Relaxed structures from a DFT study of RuAl (Pm-3m); under a constant hydrostatic tension of 2 GPa, in shear on (110) along [001]

They can include metastable forms, forms that only their symmetry keeps from distorting, and reference structures, such as a clean host or a free molecule. Many lattices were held, and may come from another functional.

The crystal (RuAl), relaxed in r2SCAN with the lattice free, under a hydrostatic tension of 2 GPa:
{"group": "Pm-3m", "cell": {"a": 2.99}, "sites": [["Al", "1b", 0.5, 0.5, 0.5], ["Ru", "1a", 0, 0, 0]]}

The crystal (RuAl), relaxed in r2SCAN with its shear strain held at 1.4% and its other strains free, under a hydrostatic tension of 2 GPa:
{"group": "C2/m", "cell": {"a": 4.23, "b": 4.228, "c": 2.99, "beta": 90.8}, "sites": [["Al", "2d", 0, 0.5, 0.5], ["Ru", "2a", 0, 0, 0]]}

The crystal (RuAl), relaxed in r2SCAN with its shear strain held at 3.5% and its other strains free, under a hydrostatic tension of 2 GPa:
{"group": "C2/m", "cell": {"a": 4.239, "b": 4.226, "c": 2.989, "beta": 92.0}, "sites": [["Al", "2d", 0, 0.5, 0.5], ["Ru", "2a", 0, 0, 0]]}

The crystal (RuAl), relaxed in r2SCAN with its shear strain held at 7% and its other strains free, under a hydrostatic tension of 2 GPa:
{"group": "C2/m", "cell": {"a": 4.268, "b": 4.219, "c": 2.986, "beta": 93.98}, "sites": [["Al", "2d", 0, 0.5, 0.5], ["Ru", "2a", 0, 0, 0]]}

The crystal (RuAl), relaxed in r2SCAN with its shear strain held at 10.5% and its other strains free, under a hydrostatic tension of 2 GPa:
{"group": "C2/m", "cell": {"a": 4.314, "b": 4.208, "c": 2.983, "beta": 95.91}, "sites": [["Al", "2d", 0, 0.5, 0.5], ["Ru", "2a", 0, 0, 0]]}

The crystal (RuAl), relaxed in r2SCAN with its shear strain held at 14% and its other strains free, under a hydrostatic tension of 2 GPa:
{"group": "C2/m", "cell": {"a": 4.374, "b": 4.195, "c": 2.979, "beta": 97.78}, "sites": [["Al", "2d", 0, 0.5, 0.5], ["Ru", "2a", 0, 0, 0]]}

The crystal (RuAl), relaxed in r2SCAN with its shear strain held at 17.5% and its other strains free, under a hydrostatic tension of 2 GPa:
{"group": "C2/m", "cell": {"a": 4.445, "b": 4.18, "c": 2.975, "beta": 99.58}, "sites": [["Al", "2d", 0, 0.5, 0.5], ["Ru", "2a", 0, 0, 0]]}

The crystal (RuAl), relaxed in r2SCAN with its shear strain held at 21% and its other strains free, under a hydrostatic tension of 2 GPa:
{"group": "C2/m", "cell": {"a": 4.525, "b": 4.164, "c": 2.972, "beta": 101.32}, "sites": [["Al", "2d", 0, 0.5, 0.5], ["Ru", "2a", 0, 0, 0]]}

The crystal (RuAl), relaxed in r2SCAN with its shear strain held at 24.5% and its other strains free, under a hydrostatic tension of 2 GPa:
{"group": "C2/m", "cell": {"a": 4.61, "b": 4.147, "c": 2.971, "beta": 102.99}, "sites": [["Al", "2d", 0, 0.5, 0.5], ["Ru", "2a", 0, 0, 0]]}

The crystal (RuAl), relaxed in r2SCAN with its shear strain held at 28% and its other strains free, under a hydrostatic tension of 2 GPa:
{"group": "C2/m", "cell": {"a": 4.695, "b": 4.131, "c": 2.973, "beta": 104.61}, "sites": [["Al", "2d", 0, 0.5, 0.5], ["Ru", "2a", 0, 0, 0]]}

The crystal (RuAl), relaxed in r2SCAN with its shear strain held at 22.68% and its other strains free, under a hydrostatic tension of 2 GPa:
{"group": "C2/m", "cell": {"a": 4.566, "b": 4.156, "c": 2.971, "beta": 102.13}, "sites": [["Al", "2d", 0, 0.5, 0.5], ["Ru", "2a", 0, 0, 0]]}

The crystal (RuAl), relaxed in PBEsol with the lattice free, under a hydrostatic tension of 2 GPa:
{"group": "Pm-3m", "cell": {"a": 2.986}, "sites": [["Al", "1b", 0.5, 0.5, 0.5], ["Ru", "1a", 0, 0, 0]]}

The crystal (RuAl), relaxed in PBEsol with its shear strain held at 1.4% and its other strains free, under a hydrostatic tension of 2 GPa:
{"group": "C2/m", "cell": {"a": 4.224, "b": 4.223, "c": 2.986, "beta": 90.8}, "sites": [["Al", "2d", 0, 0.5, 0.5], ["Ru", "2a", 0, 0, 0]]}

The crystal (RuAl), relaxed in PBEsol with its shear strain held at 3.5% and its other strains free, under a hydrostatic tension of 2 GPa:
{"group": "C2/m", "cell": {"a": 4.233, "b": 4.221, "c": 2.985, "beta": 92.0}, "sites": [["Al", "2d", 0, 0.5, 0.5], ["Ru", "2a", 0, 0, 0]]}

The crystal (RuAl), relaxed in PBEsol with its shear strain held at 7% and its other strains free, under a hydrostatic tension of 2 GPa:
{"group": "C2/m", "cell": {"a": 4.263, "b": 4.214, "c": 2.981, "beta": 93.98}, "sites": [["Al", "2d", 0, 0.5, 0.5], ["Ru", "2a", 0, 0, 0]]}

The crystal (RuAl), relaxed in PBEsol with its shear strain held at 10.5% and its other strains free, under a hydrostatic tension of 2 GPa:
{"group": "C2/m", "cell": {"a": 4.31, "b": 4.204, "c": 2.977, "beta": 95.9}, "sites": [["Al", "2d", 0, 0.5, 0.5], ["Ru", "2a", 0, 0, 0]]}

The crystal (RuAl), relaxed in PBEsol with its shear strain held at 14% and its other strains free, under a hydrostatic tension of 2 GPa:
{"group": "C2/m", "cell": {"a": 4.371, "b": 4.192, "c": 2.972, "beta": 97.77}, "sites": [["Al", "2d", 0, 0.5, 0.5], ["Ru", "2a", 0, 0, 0]]}

The crystal (RuAl), relaxed in PBEsol with its shear strain held at 17.5% and its other strains free, under a hydrostatic tension of 2 GPa:
{"group": "C2/m", "cell": {"a": 4.444, "b": 4.177, "c": 2.968, "beta": 99.57}, "sites": [["Al", "2d", 0, 0.5, 0.5], ["Ru", "2a", 0, 0, 0]]}

The crystal (RuAl), relaxed in PBEsol with its shear strain held at 21% and its other strains free, under a hydrostatic tension of 2 GPa:
{"group": "C2/m", "cell": {"a": 4.526, "b": 4.162, "c": 2.964, "beta": 101.3}, "sites": [["Al", "2d", 0, 0.5, 0.5], ["Ru", "2a", 0, 0, 0]]}

The crystal (RuAl), relaxed in PBEsol with its shear strain held at 24.5% and its other strains free, under a hydrostatic tension of 2 GPa:
{"group": "C2/m", "cell": {"a": 4.613, "b": 4.147, "c": 2.961, "beta": 102.96}, "sites": [["Al", "2d", 0, 0.5, 0.5], ["Ru", "2a", 0, 0, 0]]}

The crystal (RuAl), relaxed in PBEsol with its shear strain held at 28% and its other strains free, under a hydrostatic tension of 2 GPa:
{"group": "C2/m", "cell": {"a": 4.7, "b": 4.131, "c": 2.962, "beta": 104.57}, "sites": [["Al", "2d", 0, 0.5, 0.5], ["Ru", "2a", 0, 0, 0]]}

The crystal (RuAl), relaxed in PBEsol with its shear strain held at 22.54% and its other strains free, under a hydrostatic tension of 2 GPa:
{"group": "C2/m", "cell": {"a": 4.563, "b": 4.156, "c": 2.962, "beta": 102.04}, "sites": [["Al", "2d", 0, 0.5, 0.5], ["Ru", "2a", 0, 0, 0]]}

The crystal (RuAl), relaxed in RPBE with the lattice free, under a hydrostatic tension of 2 GPa:
{"group": "Pm-3m", "cell": {"a": 3.031}, "sites": [["Al", "1b", 0.5, 0.5, 0.5], ["Ru", "1a", 0, 0, 0]]}

The crystal (RuAl), relaxed in RPBE with its shear strain held at 1.4% and its other strains free, under a hydrostatic tension of 2 GPa:
{"group": "C2/m", "cell": {"a": 4.288, "b": 4.286, "c": 3.031, "beta": 90.8}, "sites": [["Al", "2d", 0, 0.5, 0.5], ["Ru", "2a", 0, 0, 0]]}

The crystal (RuAl), relaxed in RPBE with its shear strain held at 3.5% and its other strains free, under a hydrostatic tension of 2 GPa:
{"group": "C2/m", "cell": {"a": 4.297, "b": 4.284, "c": 3.03, "beta": 92.0}, "sites": [["Al", "2d", 0, 0.5, 0.5], ["Ru", "2a", 0, 0, 0]]}

The crystal (RuAl), relaxed in RPBE with its shear strain held at 7% and its other strains free, under a hydrostatic tension of 2 GPa:
{"group": "C2/m", "cell": {"a": 4.328, "b": 4.277, "c": 3.027, "beta": 93.98}, "sites": [["Al", "2d", 0, 0.5, 0.5], ["Ru", "2a", 0, 0, 0]]}

The crystal (RuAl), relaxed in RPBE with its shear strain held at 10.5% and its other strains free, under a hydrostatic tension of 2 GPa:
{"group": "C2/m", "cell": {"a": 4.376, "b": 4.266, "c": 3.023, "beta": 95.9}, "sites": [["Al", "2d", 0, 0.5, 0.5], ["Ru", "2a", 0, 0, 0]]}

The crystal (RuAl), relaxed in RPBE with its shear strain held at 14% and its other strains free, under a hydrostatic tension of 2 GPa:
{"group": "C2/m", "cell": {"a": 4.438, "b": 4.253, "c": 3.019, "beta": 97.77}, "sites": [["Al", "2d", 0, 0.5, 0.5], ["Ru", "2a", 0, 0, 0]]}

The crystal (RuAl), relaxed in RPBE with its shear strain held at 17.5% and its other strains free, under a hydrostatic tension of 2 GPa:
{"group": "C2/m", "cell": {"a": 4.512, "b": 4.237, "c": 3.016, "beta": 99.57}, "sites": [["Al", "2d", 0, 0.5, 0.5], ["Ru", "2a", 0, 0, 0]]}

The crystal (RuAl), relaxed in RPBE with its shear strain held at 24.5% and its other strains free, under a hydrostatic tension of 2 GPa:
{"group": "C2/m", "cell": {"a": 4.684, "b": 4.204, "c": 3.014, "beta": 102.96}, "sites": [["Al", "2d", 0, 0.5, 0.5], ["Ru", "2a", 0, 0, 0]]}

The crystal (RuAl), relaxed in RPBE with its shear strain held at 28% and its other strains free, under a hydrostatic tension of 2 GPa:
{"group": "C2/m", "cell": {"a": 4.773, "b": 4.187, "c": 3.017, "beta": 104.56}, "sites": [["Al", "2d", 0, 0.5, 0.5], ["Ru", "2a", 0, 0, 0]]}

The crystal (RuAl), relaxed in RPBE with its shear strain held at 21% and its other strains free, under a hydrostatic tension of 2 GPa:
{"group": "C2/m", "cell": {"a": 4.595, "b": 4.221, "c": 3.014, "beta": 101.3}, "sites": [["Al", "2d", 0, 0.5, 0.5], ["Ru", "2a", 0, 0, 0]]}
